Relaxed structures: Pm-3m BaZrO3(100) on Ibam SiSe2(010)

2 cells of BaZrO3(100) on 1 of SiSe2(010), with [01-1] along [001]; the film is strained by +1.3% and −1.4% in the plane and +0.2% along its normal. The learned potential PET-MAD placed the film on the substrate, for up to three pairs of terminations. DFT then relaxed up to 6 Å on each side of the interface, with the rest of the substrate held and the rest of the film rigid, and the same atoms of each slab alone.

The interface (10 Ba, 30 O, 16 Se, 8 Si and 10 Zr atoms), relaxed in r2SCAN+rVV10:
74
Lattice="5.8508 0 0 0 6.0077 0 0 0 51.84" pbc="T T F"
Se 2.925 1.771 6.555
Se 5.848 4.267 6.565
Si 1.46 3.014 7.782
Si 4.387 3.014 7.785
Se 0 1.739 8.986
Se 2.922 4.278 8.994
Se 2.925 1.283 11.449
Se 0 4.725 11.449
Si 1.463 0 12.645
Si 4.388 0 12.645
Se 0 1.283 13.841
Se 2.925 4.725 13.841
Se 2.925 1.721 16.269
Se 0 4.287 16.269
Si 1.463 3.004 17.466
Si 4.388 3.004 17.466
Se 0 1.721 18.662
Se 2.925 4.287 18.662
Se 2.93 1.273 21.09
Se 0.005 4.733 21.094
Si 1.468 0.001 22.29
Si 4.393 0.002 22.29
Se 0.006 1.361 23.399
Se 2.931 4.652 23.407
O 1.474 3.071 26.416
O 4.4 3.074 26.416
O 1.472 0.067 26.504
O 4.396 0.07 26.503
Zr 0.01 1.571 26.494
Zr 2.936 4.575 26.494
Ba 2.936 1.573 28.411
Ba 0.011 4.572 28.411
O 0.01 1.617 28.484
O 2.936 4.527 28.485
O 1.488 0.084 30.579
O 4.413 0.054 30.579
Zr 0.01 1.574 30.606
O 1.457 3.088 30.611
O 4.383 3.057 30.611
Zr 2.936 4.572 30.605
O 0.01 1.571 32.683
Ba 2.936 1.571 32.683
Ba 0.01 4.575 32.683
O 2.936 4.575 32.683
O 1.473 0.069 34.785
O 4.398 0.069 34.785
Zr 0.01 1.571 34.785
O 1.473 3.073 34.785
O 4.398 3.073 34.785
Zr 2.936 4.575 34.785
O 0.01 1.571 36.888
Ba 2.936 1.571 36.888
Ba 0.01 4.575 36.888
O 2.936 4.575 36.888
O 1.473 0.069 38.991
O 4.398 0.069 38.991
Zr 0.01 1.571 38.991
O 1.473 3.073 38.991
O 4.398 3.073 38.991
Zr 2.936 4.575 38.991
O 0.011 1.569 41.08
Ba 2.938 1.573 41.057
Ba 0.013 4.577 41.057
O 2.936 4.572 41.08
O 1.469 0.064 43.205
O 4.398 0.068 43.206
Zr 0.012 1.572 43.232
O 1.472 3.071 43.206
O 4.395 3.068 43.205
Zr 2.937 4.576 43.232
Ba 2.943 1.579 45.125
Ba 0.018 4.583 45.125
O 0.004 1.562 45.274
O 2.93 4.566 45.274

The strained slab of Pm-3m BaZrO3(100) alone (10 Ba, 30 O and 10 Zr atoms), relaxed in r2SCAN+rVV10:
50
Lattice="5.8508 0 0 0 6.0077 0 0 0 32" pbc="T T F"
O 1.475 0.066 6.603
O 4.402 0.066 6.6
Zr 0.011 1.571 6.63
O 1.477 3.07 6.6
O 4.401 3.07 6.603
Zr 2.936 4.575 6.63
Ba 2.937 1.574 8.539
Ba 0.012 4.578 8.539
O 0.014 1.569 8.613
O 2.939 4.573 8.613
O 1.471 0.066 10.725
O 4.4 0.067 10.724
Zr 0.009 1.571 10.733
O 1.474 3.071 10.724
O 4.397 3.07 10.725
Zr 2.935 4.575 10.733
O 0.011 1.572 12.809
Ba 2.936 1.572 12.809
Ba 0.011 4.576 12.809
O 2.936 4.576 12.809
O 1.474 0.07 14.912
O 4.399 0.07 14.912
Zr 0.011 1.572 14.912
O 1.474 3.074 14.912
O 4.399 3.074 14.912
Zr 2.936 4.576 14.912
O 0.011 1.572 17.014
Ba 2.936 1.572 17.014
Ba 0.011 4.576 17.014
O 2.936 4.576 17.014
O 1.474 0.07 19.117
O 4.399 0.07 19.117
Zr 0.011 1.572 19.117
O 1.474 3.074 19.117
O 4.399 3.074 19.117
Zr 2.936 4.576 19.117
O 0.011 1.569 21.206
Ba 2.939 1.574 21.183
Ba 0.014 4.578 21.183
O 2.937 4.573 21.206
O 1.47 0.065 23.331
O 4.398 0.068 23.332
O 1.473 3.072 23.332
O 4.395 3.069 23.331
Zr 0.013 1.573 23.358
Zr 2.938 4.576 23.358
Ba 2.944 1.58 25.251
Ba 0.018 4.583 25.251
O 0.005 1.563 25.4
O 2.931 4.567 25.4

The interface (10 Ba, 30 O, 16 Se, 8 Si and 10 Zr atoms), relaxed in r2SCAN+rVV10:
74
Lattice="5.8508 0 0 0 6.0077 0 0 0 51.84" pbc="T T F"
Se 2.925 1.771 6.507
Se 5.848 4.267 6.517
Si 1.46 3.014 7.733
Si 4.387 3.014 7.737
Se 0 1.739 8.937
Se 2.922 4.278 8.946
Se 2.925 1.283 11.4
Se 0 4.725 11.4
Si 1.463 0 12.596
Si 4.388 0 12.596
Se 0 1.283 13.793
Se 2.925 4.725 13.793
Se 2.925 1.721 16.221
Se 0 4.287 16.221
Si 1.463 3.004 17.417
Si 4.388 3.004 17.417
Se 0 1.721 18.613
Se 2.925 4.287 18.613
Se 2.904 1.287 21.041
Se 0.011 4.724 21.032
Si 4.378 6 22.207
Si 1.453 0.003 22.256
Se 5.82 1.251 23.46
Se 2.93 4.745 23.451
O 4.407 2.908 26.492
O 1.39 5.698 26.507
Ba 1.425 2.897 26.62
Ba 4.385 5.809 26.619
O 2.776 1.448 28.51
Zr 4.367 2.829 28.537
Zr 1.442 5.833 28.54
O 5.703 1.198 28.551
O 0.108 4.194 28.626
O 3.032 4.452 28.593
Ba 1.443 2.822 30.713
O 4.353 2.797 30.682
O 1.448 5.847 30.684
Ba 4.37 5.826 30.713
O 2.904 1.319 32.775
O 5.83 1.319 32.775
Zr 4.367 2.821 32.775
O 2.904 4.322 32.775
O 5.83 4.322 32.775
Zr 1.442 5.824 32.775
Ba 1.442 2.821 34.878
O 4.367 2.821 34.878
O 1.442 5.824 34.878
Ba 4.367 5.824 34.878
O 2.904 1.319 36.98
O 5.83 1.319 36.98
Zr 4.367 2.821 36.98
O 2.904 4.322 36.98
O 5.83 4.322 36.98
Zr 1.442 5.824 36.98
Ba 1.442 2.821 39.083
O 4.367 2.821 39.083
O 1.442 5.824 39.083
Ba 4.367 5.824 39.083
O 2.907 1.315 41.168
O 5.83 1.317 41.166
Zr 4.364 2.819 41.158
O 2.904 4.32 41.166
O 5.832 4.319 41.168
Zr 1.439 5.823 41.158
O 4.37 2.817 43.28
O 1.445 5.821 43.28
Ba 1.441 2.821 43.354
Ba 4.367 5.825 43.354
O 2.909 1.315 45.292
O 5.831 1.315 45.288
Zr 4.367 2.82 45.263
O 2.905 4.319 45.288
O 5.834 4.319 45.292
Zr 1.441 5.824 45.263

The strained slab of Pm-3m BaZrO3(100) alone (10 Ba, 30 O and 10 Zr atoms), relaxed in r2SCAN+rVV10:
50
Lattice="5.8508 0 0 0 6.0077 0 0 0 32" pbc="T T F"
O 4.381 2.975 6.605
O 1.45 5.659 6.605
Ba 1.413 2.889 6.723
Ba 4.339 5.746 6.722
O 5.681 1.173 8.61
O 2.756 1.453 8.607
Zr 4.356 2.815 8.642
Zr 1.43 5.821 8.642
O 0.114 4.177 8.732
O 3.039 4.457 8.73
Ba 1.441 2.815 10.821
O 4.36 2.778 10.785
Ba 4.366 5.819 10.821
O 1.437 5.857 10.785
O 2.902 1.314 12.88
O 5.828 1.314 12.88
Zr 4.365 2.816 12.88
O 2.902 4.317 12.88
O 5.828 4.317 12.88
Zr 1.44 5.819 12.88
Ba 1.44 2.816 14.983
O 4.365 2.816 14.983
O 1.44 5.819 14.983
Ba 4.365 5.819 14.983
O 2.902 1.314 17.085
O 5.828 1.314 17.085
Zr 4.365 2.816 17.085
O 2.902 4.317 17.085
O 5.828 4.317 17.085
Zr 1.44 5.819 17.085
Ba 1.44 2.816 19.188
O 4.365 2.816 19.188
O 1.44 5.819 19.188
Ba 4.365 5.819 19.188
O 2.905 1.31 21.272
O 5.828 1.312 21.271
Zr 4.362 2.814 21.263
O 2.902 4.315 21.271
O 5.83 4.314 21.272
Zr 1.437 5.818 21.263
O 4.368 2.812 23.384
O 1.443 5.816 23.384
Ba 1.439 2.816 23.459
Ba 4.365 5.82 23.459
O 2.906 1.31 25.397
O 5.829 1.31 25.393
Zr 4.365 2.815 25.368
O 2.903 4.314 25.393
O 5.832 4.314 25.397
Zr 1.439 5.819 25.368
